MgY2C2 (P-6m2)

MgY2C2 was modelled from MgSc2C2 (P-6m2; itself a randomly generated crystal) by replacing Sc by Y.

How was it computed?
The geometry is from r2SCAN (VASP, 520 eV cutoff) under symmetry constraints. Values from PBEsol (VASP), the machine-learned potential PET-OMat-S and PBE (GPAW) follow a separate relaxation.

Computing times, on virtual CPUs of a shared server
Method | k-points | One run
r2SCAN (VASP) | 13×13×6 | not given
r2SCAN (GPAW) | 13×13×6 | 4 min on 6 CPUs
PBEsol (VASP) | 13×13×6 | not given
PBE (GPAW) | 13×13×6 | 3.2 min on 2 CPUs
SCAN (GPAW) | 13×13×6 | 5.8 min on 2 CPUs
PET-OMat-S | n/a | under 1 s on 1 CPU
One run is the wall time to compute the 5-atom cell from scratch, at fixed geometry with those k-points, plus any analysis of its bands, orbitals and charges, which differs between methods.

The density of states is a broadened average over interpolated bands, and can be 20% or more from the value at the Fermi level itself. The orbitals' densities at the program's own Fermi level add up to more than the r2SCAN density of states. Two such values in three are over 10% too low, and some by half. The formation energy's elemental references include diamond-cubic C.

What does the calculation predict?
Formation energy (eV/atom): r2SCAN gives 0.049, PBEsol gives 0.197, PET-OMat-S gives 0.162, PBE gives 0.158
Volume per atom (Å³): r2SCAN gives 18.36, PBEsol gives 17.89, PET-OMat-S gives 18.46, PBE gives 18.39
Bulk modulus (GPa): PET-OMat-S gives 86
Density of states at E_F (states/eV per atom): r2SCAN gives 0.05, PBEsol gives 0.12, PBE gives 0.12

It has no band gap in r2SCAN, and the states at the Fermi level are mainly C p and Y d.

What is known of its stability?
At 0 K, PET-OMat-S finds no imaginary vibration in a supercell of 20 atoms. In r2SCAN it is unstable against its elements.

Where are the atoms?
Hexagonal, P-6m2 (No. 187), with a = 3.772 Å, c = 7.449 Å
C 1b (0, 0, 1/2), 1c (1/3, 2/3, 0)
Mg 1d (1/3, 2/3, 1/2)
Y 2g (0, 0, 0.183)